Relaxed crystal structures

Ta2Ni9Cu (P4/mmm), relaxed in r2SCAN:
{"group": "P4/mmm", "cell": {"a": 3.605, "c": 10.676}, "sites": [["Ta", "2g", 0, 0, 0.3228], ["Ni", "1c", 0.5, 0.5, 0], ["Ni", "2e", 0, 0.5, 0.5], ["Ni", "2h", 0.5, 0.5, 0.3325], ["Ni", "4i", 0, 0.5, 0.1617], ["Cu", "1a", 0, 0, 0]]}

Ta2Ni9Cu (C2/m), relaxed in r2SCAN:
{"group": "C2/m", "cell": {"a": 4.404, "b": 7.643, "c": 8.75, "beta": 108.64}, "sites": [["Ta", "4i", 0.0094, 0, 0.2535], ["Ni", "8j", 0.0048, 0.3345, 0.251], ["Cu", "2b", 0, 0.5, 0], ["Ni", "2d", 0, 0.5, 0.5], ["Ni", "4g", 0, 0.1719, 0], ["Ni", "4h", 0, 0.1747, 0.5]]}
